Relaxed structures from a DFT study of an O vacancy near the interface of Si4O5N2 on Si(001)

They can include metastable forms and reference structures, such as a clean host or a free molecule. Learned potentials proposed many of the starting structures, and made any amorphous part.

A periodic cell (H6N22O53Si154), relaxed in r2SCAN:
235
Lattice="11.5491 0 0 0 11.5491 0 -0.5436 -0.5228 28.8671" pbc="T T T"
O 10.888 7.334 0.149
O 3.304 11.327 0.33
O 0.406 11.38 0.32
Si 10.315 11.46 0.521
Si 2.195 3.56 0.641
Si 9.281 3.886 0.562
O 5.136 6.013 0.6
Si 4.941 11.232 0.645
Si 4.56 7.521 0.675
Si 5.201 3.273 0.819
Si 9.408 7.572 0.902
Si 2.259 7.594 1.014
Si 1.854 11.366 1.138
Si 9.56 1.834 1.81
O 5.536 8.058 1.866
Si 5.451 5.224 2.044
Si 1.764 5.531 2.007
Si 9.551 9.634 1.974
Si 5.484 1.452 2.137
Si 1.84 1.845 2.238
Si 9.302 5.618 2.152
Si 5.519 9.652 2.307
Si 1.811 9.429 2.381
Si 7.581 1.733 3.261
Si 11.349 1.881 3.409
Si 7.364 5.623 3.415
Si 11.343 5.599 3.373
Si 7.606 9.666 3.396
Si 3.618 5.56 3.499
Si 11.334 9.475 3.519
Si 3.697 1.734 3.634
Si 3.672 9.568 3.753
Si 7.488 3.665 4.727
Si 7.481 7.622 4.708
Si 7.572 -0.051 4.82
Si 11.354 -0.08 4.783
Si 11.347 3.743 4.829
Si 11.335 7.51 4.801
Si 3.684 3.696 4.916
Si 3.68 7.511 4.875
Si 3.63 -0.092 5.054
Si 9.393 7.542 6.134
Si 5.647 -0.11 6.222
Si 9.467 -0.095 6.192
Si 1.718 3.705 6.218
Si 5.633 3.688 6.21
Si 9.401 3.714 6.158
Si 1.715 7.541 6.181
Si 5.624 7.567 6.185
Si 1.655 -0.099 6.255
Si 9.407 5.64 7.539
Si 1.694 9.485 7.53
Si 9.433 9.489 7.508
Si 1.704 1.803 7.603
Si 5.614 1.783 7.59
Si 9.443 1.806 7.568
Si 1.73 5.639 7.575
Si 5.638 5.638 7.552
Si 5.604 9.493 7.551
Si 3.664 1.771 8.912
Si 7.525 1.772 8.941
Si 3.685 5.644 8.912
Si 7.523 5.64 8.949
Si 11.342 5.64 8.925
Si 3.634 9.507 8.867
Si 7.527 9.499 8.908
Si 11.345 9.494 8.902
Si 11.352 1.791 8.957
Si -0.184 -0.152 10.309
Si 3.647 -0.154 10.275
Si 7.514 -0.149 10.317
Si -0.185 3.706 10.295
Si 3.675 3.689 10.259
Si 7.513 3.692 10.276
Si -0.184 7.595 10.271
Si 3.65 7.607 10.25
Si 7.523 7.593 10.28
Si 1.762 3.668 11.635
Si 5.588 3.695 11.629
Si 9.428 3.652 11.619
Si 9.454 7.614 11.629
Si 5.573 7.669 11.607
Si 1.755 -0.162 11.684
Si 5.553 -0.15 11.657
Si 9.447 -0.147 11.681
Si 1.739 7.568 11.653
Si 9.473 5.622 12.844
Si 5.529 5.705 12.847
Si 5.555 1.766 13.016
Si 1.748 5.596 12.962
Si 1.739 1.763 13.058
Si 9.436 1.767 13.056
Si 1.797 9.471 13.077
Si 5.607 9.533 13.108
Si 9.442 9.502 13.074
Si 7.508 5.782 14.043
Si -0.22 5.443 14.25
Si 3.687 5.68 14.31
Si -0.189 1.714 14.441
Si 7.473 1.729 14.381
Si 3.667 1.817 14.437
Si -0.158 9.426 14.398
Si 3.706 9.465 14.527
Si 7.549 9.63 14.514
Si 7.322 3.864 15.285
Si -0.128 7.369 15.527
Si 7.524 7.555 15.593
Si 3.607 3.813 15.748
Si -0.189 -0.233 15.811
Si 3.73 -0.096 15.818
Si -0.266 3.616 15.837
Si 3.729 7.479 15.876
Si 7.617 -0.011 16.058
Si 9.063 3.86 16.745
Si 5.619 4.447 16.802
Si 9.485 7.087 16.775
Si 5.776 6.8 16.95
Si 1.679 6.882 16.932
Si 1.743 0.172 17.03
H 1.725 1.671 17.048
Si 1.701 4.372 17.073
Si 5.576 -0.042 17.312
N 9.285 5.429 17.407
Si 9.678 -0.041 17.481
O 8.3 2.76 17.777
O 1.362 7.848 18.232
O 5.36 10.107 18.208
O 6.038 3.952 18.348
N 5.647 1.342 18.432
N 9.777 7.629 18.416
O 10.24 1.118 18.536
O 6.28 6.969 18.508
O 9.474 10.23 18.464
Si 6.899 2.597 18.607
O 1.988 3.702 18.555
Si 9.703 6 18.944
Si 1.843 -0.061 19.367
Si 9.388 8.93 19.425
O 11.136 5.432 19.451
N 3.559 -0.111 19.619
O 3.413 8.66 19.563
Si 4.427 9.932 19.553
Si 1.804 8.369 19.691
Si 4.54 1.312 19.798
Si 7.138 7.049 19.886
Si 10.868 1.319 20.04
N 1.046 1.48 19.957
Si 1.928 3.03 20.036
N 7.8 8.652 20.013
O 7.406 2.311 20.109
N 8.486 5.907 20.118
N 1.185 9.985 20.065
N 3.488 2.515 20.584
O 1.356 7.092 20.678
O 7.563 -0.313 20.797
Si 0.445 5.691 20.812
O 10.37 9.02 20.769
O 5.413 9.694 20.812
O 10.599 -0.011 20.91
O 10.15 2.497 20.901
H 6.144 6.819 20.934
O 1.328 4.287 20.975
Si 7.018 9.734 21.067
Si 7.052 1.172 21.231
Si -0.106 10.191 21.188
N 5.373 1.141 21.345
Si 9.013 5.632 21.726
N 10.75 5.855 22.022
H 2.9 0.516 22.098
Si 3.891 1.594 22.085
O 8.626 4.143 22.228
Si 9.254 2.659 22.269
O 7.997 1.637 22.456
O 8.098 6.687 22.545
O 7.323 9.268 22.601
O 0.531 10.384 22.679
Si 7.233 7.813 23.314
O 5.645 7.429 23.368
O 10.169 2.417 23.571
O 3.992 2.008 23.663
H 1.302 4.734 23.715
Si 10.968 6.132 23.712
O 10.807 7.714 24.079
Si 1.012 10.888 24.172
N 0.868 5.435 24.303
O 3.246 8.084 24.339
O 2.525 -0.079 24.378
H 7.081 4.344 24.355
O 9.659 5.492 24.447
O 0.059 0.546 24.665
Si 4.72 7.491 24.695
Si 3.616 1.001 24.929
N 7.847 7.715 24.901
Si 10.462 1.641 24.955
N 0.893 9.468 25.113
N 7.13 4.922 25.183
Si 8.401 6.064 25.296
Si 10.925 8.736 25.338
O 4.938 0.202 25.435
O 4.615 5.995 25.353
O 9.802 9.887 25.429
Si 2.208 8.486 25.539
O 9.177 0.869 25.585
N 5.385 8.575 25.857
O 10.931 2.767 26.006
Si 1.355 5.532 25.958
O 3.07 1.919 26.145
Si 7.086 8.686 26.142
N 7.292 10.437 26.142
Si 5.751 5.137 26.175
O 1.833 7.055 26.207
Si 8.909 10.967 26.258
O 2.473 4.44 26.383
Si 5.944 -0.146 26.684
O 10.926 7.922 26.729
O 2.957 9.363 26.663
N 5.107 3.661 26.793
N 8.871 6.22 26.922
Si 3.414 3.272 27.009
N 0.001 5.256 26.997
Si 4.444 9.071 27.187
O 6.48 1.254 27.305
Si -0.405 3.62 27.354
O 6.298 6.045 27.418
Si 10.462 6.522 27.419
Si 7.575 7.021 27.776
O 9.265 10.991 27.843
Si 6.084 2.724 27.913
N 5.106 10.49 27.914
O 0.724 2.826 28.184
O 4.377 7.869 28.245
O 7.452 3.411 28.42
O 9.912 3.657 28.366
H 1.209 7.322 28.521
N 3.193 2.982 28.726

A periodic cell (H6N22O53Si154), relaxed in r2SCAN:
235
Lattice="11.5491 0 0 0 11.5491 0 -0.5436 -0.5228 28.8671" pbc="T T T"
O 11.015 7.319 0.221
O 3.33 11.299 0.299
O 0.415 11.355 0.308
Si 10.325 11.433 0.545
Si 2.312 3.47 0.607
Si 9.37 3.783 0.566
O 5.159 5.958 0.618
Si 4.968 11.182 0.606
Si 4.63 7.482 0.652
Si 5.339 3.239 0.823
Si 9.493 7.569 0.885
Si 2.324 7.568 0.993
Si 1.878 11.33 1.111
Si 9.565 1.78 1.864
O 5.586 8.023 1.857
Si 1.822 5.479 1.952
Si 9.57 9.615 1.98
Si 5.527 1.397 2.125
Si 5.503 5.188 2.062
Si 9.333 5.583 2.099
Si 1.876 1.799 2.229
Si 5.54 9.619 2.289
Si 1.84 9.395 2.359
Si 7.595 1.683 3.29
Si 11.385 5.568 3.326
Si 11.385 1.849 3.412
Si 7.417 5.598 3.405
Si 7.621 9.64 3.395
Si 3.646 5.517 3.487
Si 11.367 9.443 3.51
Si 3.734 1.698 3.62
Si 3.695 9.54 3.738
Si 7.51 3.64 4.724
Si 7.509 7.596 4.701
Si 11.372 3.727 4.812
Si 11.364 7.474 4.78
Si 11.383 11.439 4.782
Si 7.59 11.458 4.839
Si 3.703 3.661 4.91
Si 3.701 7.48 4.857
Si 3.655 11.427 5.046
Si 9.424 3.697 6.149
Si 9.42 7.525 6.122
Si 1.736 3.688 6.212
Si 5.651 3.672 6.206
Si 1.737 7.52 6.168
Si 5.641 7.546 6.173
Si 5.66 11.413 6.23
Si 9.493 11.432 6.194
Si 1.681 11.429 6.252
Si 5.647 5.625 7.547
Si 9.418 5.627 7.529
Si 1.709 9.464 7.525
Si 9.451 9.469 7.506
Si 1.715 1.787 7.599
Si 5.625 1.767 7.587
Si 9.458 1.792 7.562
Si 1.744 5.625 7.569
Si 5.613 9.469 7.552
Si 3.673 1.764 8.913
Si 7.535 1.765 8.937
Si 3.695 5.641 8.91
Si 7.532 5.637 8.942
Si 11.351 5.637 8.916
Si 3.643 9.495 8.87
Si 7.538 9.488 8.904
Si 11.359 9.485 8.899
Si 11.361 1.784 8.956
Si -0.184 -0.158 10.307
Si 3.647 -0.16 10.279
Si 7.516 -0.155 10.314
Si -0.186 3.707 10.286
Si 3.679 3.689 10.256
Si 7.512 3.691 10.27
Si -0.182 7.592 10.269
Si 3.65 7.602 10.258
Si 7.525 7.588 10.281
Si 1.759 3.682 11.624
Si 5.59 3.703 11.63
Si 9.425 3.663 11.612
Si 9.455 7.62 11.629
Si 5.574 7.673 11.613
Si 1.749 -0.159 11.687
Si 5.555 -0.148 11.661
Si 9.446 -0.145 11.681
Si 1.733 7.575 11.657
Si 9.464 5.63 12.844
Si 5.524 5.713 12.858
Si 1.723 1.783 13.042
Si 5.549 1.776 13.015
Si 9.426 1.78 13.046
Si 1.737 5.605 12.962
Si 1.779 9.477 13.089
Si 5.601 9.538 13.119
Si 9.431 9.508 13.08
Si 7.504 5.803 14.054
Si -0.232 5.454 14.252
Si 3.67 5.705 14.313
Si -0.203 1.748 14.43
Si 7.469 1.747 14.382
Si 3.643 1.847 14.418
Si -0.18 9.44 14.417
Si 3.691 9.485 14.533
Si 7.542 9.64 14.53
Si 7.315 3.883 15.288
Si -0.155 7.371 15.54
Si 7.519 7.566 15.623
Si 3.574 3.835 15.741
Si -0.213 -0.186 15.799
Si 3.691 -0.055 15.799
Si -0.294 3.638 15.852
Si 3.708 7.502 15.89
Si 7.605 0.014 16.066
Si 9.029 3.872 16.782
Si 5.587 4.476 16.772
Si 9.471 7.068 16.813
Si 1.654 6.899 16.942
Si 1.708 0.204 17.029
Si 5.755 6.823 16.97
H 1.7 1.703 17.061
Si 1.677 4.39 17.085
Si 5.538 0.011 17.276
Si 9.675 0.01 17.488
N 9.229 5.426 17.488
O 8.251 2.76 17.788
O 5.275 10.136 18.119
O 1.31 7.864 18.237
O 5.985 3.989 18.321
N 5.614 1.367 18.436
N 9.787 7.627 18.438
O 9.574 10.236 18.422
O 6.24 6.95 18.544
O 10.188 1.144 18.593
Si 6.841 2.643 18.608
O 1.96 3.728 18.573
Si 9.662 6.021 19.018
Si 1.781 -0.028 19.368
Si 9.404 8.962 19.394
O 11.087 5.433 19.516
O 3.362 8.691 19.528
Si 4.357 9.974 19.471
N 3.501 -0.072 19.582
Si 1.757 8.394 19.692
Si 4.496 1.333 19.796
Si 7.121 7.145 19.897
N 7.774 8.757 19.874
N 0.999 1.513 19.977
Si 10.822 1.346 20.095
O 7.303 2.461 20.137
Si 1.894 3.055 20.054
N 1.144 10.011 20.08
N 8.468 6.03 20.235
O 7.54 -0.176 20.639
N 3.449 2.527 20.602
O 1.323 7.118 20.688
O 5.382 9.777 20.692
O 10.33 9.045 20.777
O 10.094 2.533 20.944
Si 0.42 5.712 20.855
Si 6.986 9.867 20.884
O 10.595 0.019 20.99
O 1.311 4.312 21.004
H 6.163 6.999 20.992
Si 7.004 1.261 21.206
Si -0.133 10.195 21.226
N 5.33 1.138 21.342
Si 8.991 5.76 21.857
H 2.853 0.503 22.088
Si 3.85 1.579 22.089
N 10.756 5.877 22.094
Si 9.208 2.724 22.317
O 8.618 4.238 22.325
O 7.935 1.708 22.449
O 7.26 9.415 22.407
O 0.511 10.291 22.727
O 8.184 6.877 22.751
O 5.648 7.394 23.319
Si 7.168 8.062 23.288
O 10.119 2.397 23.609
O 3.964 1.95 23.675
H 1.335 4.72 23.752
Si 11.023 6.13 23.775
O 10.823 7.715 24.085
Si 1.009 10.802 24.217
H 7.188 4.394 24.327
O 3.234 7.973 24.346
O 2.526 -0.166 24.394
N 0.916 5.41 24.363
O 9.742 5.499 24.562
O 0.066 0.494 24.654
Si 4.732 7.414 24.662
Si 3.629 0.915 24.93
Si 10.47 1.589 24.966
N 7.202 4.904 25.198
N 0.912 9.395 25.209
O 4.963 0.114 25.396
O 4.691 5.935 25.367
Si 10.947 8.632 25.417
Si 7.128 8.75 25.479
O 9.832 9.793 25.509
O 9.214 0.796 25.615
Si 8.56 5.848 25.594
Si 2.248 8.405 25.585
N 5.44 8.517 25.778
O 10.95 2.704 26.025
Si 1.459 5.442 26.01
N 7.321 10.39 26.062
O 3.131 1.816 26.176
Si 5.814 5.064 26.19
N 8.026 7.478 26.179
O 2.616 4.359 26.333
O 1.895 6.977 26.278
Si 8.926 10.9 26.291
Si 5.975 -0.222 26.644
O 10.904 7.668 26.708
O 3.052 9.268 26.675
N 5.201 3.562 26.768
Si 3.51 3.179 27.007
N 0.196 5.094 27.132
N 9.091 5.563 27.209
Si 4.562 8.981 27.156
O 6.519 1.163 27.278
Si -0.269 3.454 27.409
O 6.383 5.861 27.515
Si 10.596 6.292 27.538
Si 7.799 6.651 27.722
Si 6.204 2.647 27.887
N 5.168 10.418 27.892
O 9.216 10.941 27.886
O 0.952 2.646 28.086
O 4.519 7.765 28.2
O 7.639 3.258 28.309
H 1.27 7.325 28.509
O 10.185 3.338 28.573
N 3.332 2.926 28.734

A periodic cell (H6N22O53Si154, charge +2), relaxed in HSE06:
235
Lattice="11.5491 0 0 0 11.5491 0 -0.5436 -0.5228 28.8671" pbc="T T T"
O 10.803 7.284 0.094
O 0.374 11.349 0.337
O 3.301 11.321 0.329
Si 10.289 11.39 0.534
Si 9.338 3.868 0.62
O 5.247 6.056 0.594
Si 2.22 3.571 0.682
Si 4.604 7.545 0.65
Si 4.929 11.267 0.681
Si 5.209 3.337 0.853
Si 9.392 7.37 0.973
Si 2.293 7.577 1.007
Si 1.843 11.348 1.137
Si 9.496 1.767 1.819
O 5.526 8.089 1.868
Si 9.476 9.54 1.941
Si 1.835 5.528 2.046
Si 5.476 1.491 2.14
Si 5.495 5.279 2.072
Si 1.838 1.83 2.233
Si 9.443 5.514 2.302
Si 5.502 9.67 2.337
Si 1.811 9.407 2.373
Si 7.555 1.721 3.296
Si 11.34 1.872 3.397
Si 7.414 5.596 3.448
Si 7.588 9.645 3.419
Si 11.468 5.549 3.475
Si 3.671 5.581 3.535
Si 11.31 9.409 3.478
Si 3.687 1.741 3.643
Si 3.656 9.569 3.767
Si 7.505 7.605 4.729
Si 11.33 11.428 4.742
Si 7.574 -0.071 4.841
Si 7.499 3.644 4.765
Si 11.359 7.496 4.834
Si 3.706 3.696 4.93
Si 11.383 3.685 4.882
Si 3.699 7.523 4.903
Si 3.632 -0.089 5.059
Si 9.477 -0.11 6.196
Si 5.643 3.67 6.237
Si 9.419 3.696 6.182
Si 1.736 7.534 6.207
Si 9.411 7.527 6.156
Si 5.643 7.552 6.204
Si 1.642 11.434 6.232
Si 5.646 11.422 6.234
Si 1.752 3.677 6.251
Si 1.704 9.483 7.535
Si 9.447 9.478 7.518
Si 1.715 1.769 7.612
Si 5.625 1.76 7.606
Si 9.458 1.785 7.579
Si 1.739 5.624 7.59
Si 5.647 5.624 7.569
Si 9.419 5.625 7.556
Si 5.619 9.48 7.564
Si 3.673 1.742 8.921
Si 7.538 1.752 8.949
Si 3.693 5.629 8.924
Si 11.353 5.629 8.938
Si 3.645 9.497 8.872
Si 7.541 9.49 8.917
Si 11.358 9.487 8.909
Si 11.364 1.777 8.966
Si 7.533 5.627 8.96
Si -0.173 -0.163 10.318
Si 3.66 -0.173 10.288
Si 7.527 -0.163 10.327
Si -0.175 3.692 10.301
Si 3.68 3.669 10.259
Si 7.523 3.676 10.279
Si -0.174 7.588 10.276
Si 3.656 7.596 10.255
Si 7.533 7.582 10.285
Si 9.437 3.64 11.62
Si 1.771 3.655 11.637
Si 5.596 3.677 11.624
Si 9.464 7.607 11.631
Si 5.581 7.66 11.607
Si 1.764 -0.173 11.69
Si 5.566 -0.165 11.663
Si 9.458 -0.157 11.687
Si 1.747 7.559 11.657
Si 9.483 5.612 12.838
Si 5.535 5.69 12.836
Si 5.564 1.754 13.014
Si 1.756 5.585 12.959
Si 1.748 1.753 13.059
Si 9.444 1.759 13.057
Si 1.804 9.461 13.081
Si 5.616 9.52 13.11
Si 9.449 9.493 13.077
Si 7.513 5.77 14.03
Si -0.212 5.435 14.245
Si 3.697 5.667 14.299
Si -0.182 1.708 14.439
Si 7.48 1.719 14.378
Si 3.676 1.809 14.433
Si -0.151 9.418 14.398
Si 3.714 9.455 14.524
Si 7.555 9.623 14.513
Si 7.327 3.855 15.277
Si -0.121 7.36 15.523
Si 7.527 7.54 15.576
Si 3.613 3.805 15.737
Si -0.184 -0.236 15.806
Si 3.736 -0.103 15.812
Si -0.263 3.613 15.829
Si 3.737 7.464 15.859
Si 7.62 -0.017 16.055
Si 9.064 3.852 16.739
Si 5.623 4.44 16.788
Si 9.484 7.075 16.758
Si 5.78 6.79 16.933
Si 1.693 6.865 16.914
Si 1.748 0.186 17.013
H 1.73 1.685 17.021
Si 1.706 4.364 17.053
Si 5.577 -0.041 17.311
N 9.287 5.423 17.401
Si 9.68 -0.045 17.473
O 8.299 2.756 17.775
O 1.391 7.82 18.227
O 5.359 10.115 18.215
O 6.034 3.944 18.336
N 5.65 1.338 18.437
N 9.759 7.627 18.404
O 10.236 1.098 18.548
O 1.982 3.709 18.546
O 6.28 6.981 18.496
O 9.472 10.227 18.457
Si 6.898 2.597 18.599
Si 9.698 6.002 18.928
Si 1.845 -0.056 19.346
Si 9.399 8.932 19.412
O 11.12 5.435 19.456
Si 4.42 9.939 19.547
N 3.557 -0.106 19.623
O 3.419 8.661 19.575
Si 1.813 8.363 19.676
Si 4.538 1.315 19.79
N 1.048 1.482 19.946
Si 7.141 7.063 19.858
Si 10.876 1.304 20.038
Si 1.922 3.034 20.018
N 7.812 8.659 20.024
N 1.194 9.981 20.044
O 7.396 2.321 20.111
N 8.479 5.917 20.111
N 3.48 2.517 20.576
O 1.351 7.096 20.679
O 7.558 -0.303 20.826
Si 0.449 5.694 20.794
O 10.381 9.022 20.756
O 5.409 9.701 20.81
O 10.634 -0.014 20.938
O 10.149 2.473 20.91
H 6.159 6.846 20.93
O 1.323 4.291 20.966
Si 7.008 9.748 21.04
Si 7.036 1.188 21.228
Si -0.083 10.179 21.172
N 5.36 1.15 21.349
Si 9.019 5.609 21.692
N 10.74 5.856 22.013
H 2.886 0.522 22.109
Si 3.872 1.605 22.066
O 8.635 4.138 22.232
Si 9.247 2.645 22.258
O 7.98 1.646 22.462
O 8.082 6.628 22.566
O 7.285 9.253 22.599
O 0.569 10.339 22.677
Si 7.203 7.771 23.221
O 5.612 7.427 23.365
O 10.148 2.431 23.581
O 3.963 2.027 23.654
H 1.27 4.799 23.714
Si 10.944 6.185 23.681
O 10.794 7.784 23.986
H 7.051 4.421 24.21
Si 1.028 10.878 24.152
N 0.826 5.482 24.313
O 2.542 -0.095 24.408
O 3.196 8.137 24.356
O 9.632 5.604 24.473
O 0.067 0.538 24.613
Si 4.648 7.508 24.652
Si 3.588 1.046 24.921
Si 10.509 1.654 24.933
N 7.823 7.783 24.87
N 7.034 4.987 25.048
N 0.858 9.49 25.161
O 4.506 6.03 25.311
Si 8.326 6.087 25.279
Si 10.886 8.744 25.282
O 9.754 9.897 25.4
O 4.949 0.329 25.494
O 9.239 0.907 25.638
Si 2.169 8.51 25.582
Si 6.961 8.993 25.64
N 5.367 8.614 25.825
O 11.04 2.749 25.985
Si 5.645 5.127 26.033
Si 1.307 5.551 25.964
O 3.011 1.953 26.132
N 7.282 10.561 26.114
O 1.774 7.081 26.235
Si 8.961 11.006 26.269
O 2.44 4.475 26.396
O 10.751 7.845 26.616
N 5.062 3.677 26.737
O 2.97 9.369 26.683
Si 5.928 0.013 26.752
N 8.785 6.043 26.922
Si 3.361 3.287 27.009
N -0.041 5.235 27.002
Si 4.461 9.141 27.213
Si -0.397 3.587 27.347
O 6.231 6.021 27.281
O 6.552 1.401 27.37
Si 10.386 6.469 27.377
Si 6.062 2.884 27.919
N 5.124 10.571 27.924
O 9.221 10.932 27.854
Si 7.593 5.759 28.101
O 0.717 2.868 28.245
O 4.464 7.914 28.232
O 9.825 3.505 28.256
O 7.4 3.901 28.413
H 1.171 7.259 28.537
N 3.212 3.012 28.727

A periodic cell (H6N22O53Si154, charge +1, net moment 1 μB), relaxed in HSE06:
235
Lattice="11.5491 0 0 0 11.5491 0 -0.5436 -0.5228 28.8671" pbc="T T T"
O 10.8 7.275 0.087
O 0.377 11.346 0.346
O 3.3 11.327 0.341
Si 10.287 11.402 0.497
Si 9.318 3.867 0.599
O 5.243 6.056 0.606
Si 2.222 3.562 0.669
Si 4.592 7.541 0.674
Si 4.937 11.26 0.655
Si 5.217 3.33 0.834
Si 9.381 7.376 0.947
Si 2.282 7.567 1.014
Si 1.844 11.345 1.139
Si 9.491 1.769 1.805
O 5.499 8.075 1.911
Si 9.472 9.545 1.91
Si 1.825 5.517 2.043
Si 5.474 1.484 2.128
Si 5.492 5.265 2.069
Si 1.835 1.829 2.232
Si 9.431 5.518 2.281
Si 5.496 9.672 2.33
Si 1.807 9.403 2.374
Si 7.551 1.72 3.285
Si 11.331 1.873 3.386
Si 7.412 5.594 3.442
Si 7.589 9.645 3.401
Si 11.451 5.548 3.463
Si 3.664 5.576 3.529
Si 11.298 9.414 3.463
Si 3.689 1.742 3.634
Si 3.653 9.574 3.766
Si 7.502 7.607 4.718
Si 11.325 11.43 4.733
Si 7.572 -0.073 4.828
Si 7.496 3.642 4.757
Si 11.352 7.498 4.821
Si 3.701 3.693 4.926
Si 11.376 3.686 4.874
Si 3.695 7.523 4.894
Si 3.627 -0.084 5.057
Si 9.407 7.528 6.148
Si 1.635 -0.113 6.227
Si 9.472 -0.11 6.188
Si 1.746 3.678 6.244
Si 5.64 3.67 6.231
Si 9.414 3.695 6.177
Si 1.73 7.536 6.197
Si 5.641 7.553 6.195
Si 5.644 11.423 6.226
Si 1.7 9.484 7.528
Si 9.444 9.479 7.511
Si 1.71 1.77 7.608
Si 5.623 1.761 7.6
Si 9.454 1.785 7.574
Si 1.735 5.626 7.582
Si 5.645 5.625 7.562
Si 9.416 5.626 7.55
Si 5.615 9.481 7.557
Si 3.67 1.744 8.916
Si 7.535 1.754 8.946
Si 3.69 5.632 8.917
Si 11.35 5.63 8.934
Si 3.641 9.499 8.866
Si 7.538 9.491 8.912
Si 11.355 9.488 8.904
Si 11.361 1.778 8.964
Si 7.53 5.629 8.956
Si -0.175 -0.162 10.315
Si 3.657 -0.171 10.285
Si 7.525 -0.162 10.324
Si -0.178 3.694 10.298
Si 3.678 3.672 10.254
Si 7.522 3.678 10.276
Si -0.176 7.59 10.272
Si 3.653 7.598 10.25
Si 7.531 7.584 10.281
Si 9.435 3.643 11.619
Si 1.77 3.658 11.635
Si 5.594 3.679 11.621
Si 9.462 7.61 11.629
Si 5.579 7.663 11.604
Si 1.762 -0.171 11.689
Si 5.564 -0.162 11.661
Si 9.457 -0.155 11.686
Si 1.745 7.562 11.654
Si 9.483 5.616 12.838
Si 5.534 5.692 12.833
Si 5.563 1.757 13.014
Si 1.755 5.588 12.958
Si 1.747 1.756 13.059
Si 9.444 1.761 13.057
Si 1.802 9.463 13.081
Si 5.615 9.522 13.11
Si 9.448 9.495 13.078
Si 7.512 5.774 14.028
Si -0.212 5.44 14.246
Si 3.696 5.67 14.298
Si -0.182 1.713 14.44
Si 7.479 1.722 14.38
Si 3.675 1.81 14.435
Si -0.152 9.421 14.401
Si 3.713 9.458 14.525
Si 7.554 9.627 14.515
Si 7.329 3.86 15.276
Si -0.122 7.362 15.529
Si 7.529 7.542 15.576
Si 3.613 3.809 15.736
Si -0.182 -0.231 15.808
Si 3.736 -0.102 15.816
Si -0.264 3.618 15.832
Si 3.74 7.465 15.859
Si 7.618 -0.013 16.06
Si 9.062 3.859 16.744
Si 5.623 4.446 16.787
Si 9.483 7.076 16.766
Si 5.785 6.796 16.939
Si 1.696 6.872 16.919
Si 1.75 0.187 17.02
H 1.732 1.687 17.017
Si 1.707 4.369 17.058
Si 5.575 -0.039 17.32
N 9.282 5.426 17.409
Si 9.682 -0.039 17.476
O 8.293 2.756 17.768
O 1.405 7.835 18.225
O 5.358 10.118 18.221
O 6.033 3.948 18.331
N 5.645 1.345 18.436
N 9.76 7.632 18.404
O 9.477 10.229 18.449
O 10.238 1.104 18.546
O 1.986 3.707 18.544
O 6.288 6.984 18.495
Si 6.895 2.6 18.6
Si 9.692 6.009 18.94
Si 1.849 -0.053 19.357
Si 9.392 8.937 19.413
O 11.122 5.446 19.452
N 3.561 -0.102 19.626
O 3.427 8.668 19.587
Si 4.432 9.944 19.566
Si 1.82 8.369 19.683
Si 4.538 1.321 19.798
N 1.048 1.486 19.945
Si 7.136 7.076 19.874
Si 10.874 1.311 20.041
Si 1.922 3.038 20.022
N 7.806 8.673 20.015
N 1.196 9.986 20.047
O 7.395 2.326 20.107
N 8.477 5.933 20.121
N 3.478 2.52 20.579
O 1.355 7.099 20.672
O 10.383 9.027 20.749
O 7.562 -0.291 20.819
Si 0.443 5.702 20.798
O 5.424 9.713 20.823
O 10.634 -0.011 20.932
O 10.147 2.483 20.902
H 6.142 6.852 20.927
O 1.32 4.297 20.96
Si 7.027 9.753 21.07
Si 7.042 1.194 21.233
Si -0.084 10.182 21.178
N 5.364 1.163 21.35
Si 9.007 5.649 21.719
N 10.743 5.869 22.012
H 2.895 0.517 22.102
Si 3.874 1.607 22.076
O 8.635 4.159 22.225
Si 9.251 2.67 22.259
O 7.984 1.668 22.458
O 8.083 6.684 22.568
O 7.347 9.282 22.606
O 0.566 10.337 22.677
Si 7.236 7.834 23.312
O 5.638 7.495 23.375
O 10.163 2.443 23.568
O 3.953 2.028 23.657
H 1.28 4.792 23.719
Si 10.951 6.181 23.688
O 10.8 7.776 23.992
H 7.073 4.356 24.219
Si 1.022 10.87 24.161
N 0.838 5.48 24.312
O 2.534 -0.095 24.4
O 3.222 8.145 24.374
O 9.644 5.569 24.454
O 0.064 0.54 24.6
Si 4.699 7.555 24.683
Si 3.583 1.038 24.928
Si 10.498 1.648 24.923
N 7.832 7.726 24.928
N 7.056 4.93 25.05
N 0.862 9.48 25.161
O 4.538 6.029 25.269
Si 8.334 6.064 25.264
Si 10.88 8.742 25.289
O 9.77 9.905 25.402
O 4.935 0.334 25.498
O 9.219 0.907 25.596
Si 2.185 8.509 25.586
N 5.395 8.596 25.875
O 11.03 2.739 25.981
Si 5.651 5.11 26.001
Si 1.318 5.553 25.963
O 2.986 1.953 26.127
Si 7.09 8.785 26.102
N 7.272 10.548 26.096
O 1.778 7.08 26.239
Si 8.914 11.005 26.235
O 2.452 4.478 26.394
O 10.752 7.828 26.616
Si 5.96 -0.03 26.716
N 5.059 3.663 26.721
O 2.966 9.363 26.705
N 8.809 5.968 26.91
Si 3.364 3.282 26.998
N -0.026 5.224 27.006
Si 4.47 9.122 27.209
Si -0.395 3.577 27.34
O 6.22 5.99 27.27
O 6.549 1.384 27.359
Si 10.386 6.45 27.368
O 9.259 10.988 27.822
Si 6.067 2.86 27.892
N 5.12 10.566 27.92
Si 7.595 5.778 28.069
O 0.723 2.853 28.233
O 9.842 3.489 28.27
O 4.434 7.934 28.285
O 7.4 3.875 28.412
H 1.165 7.256 28.543
N 3.214 3.009 28.722
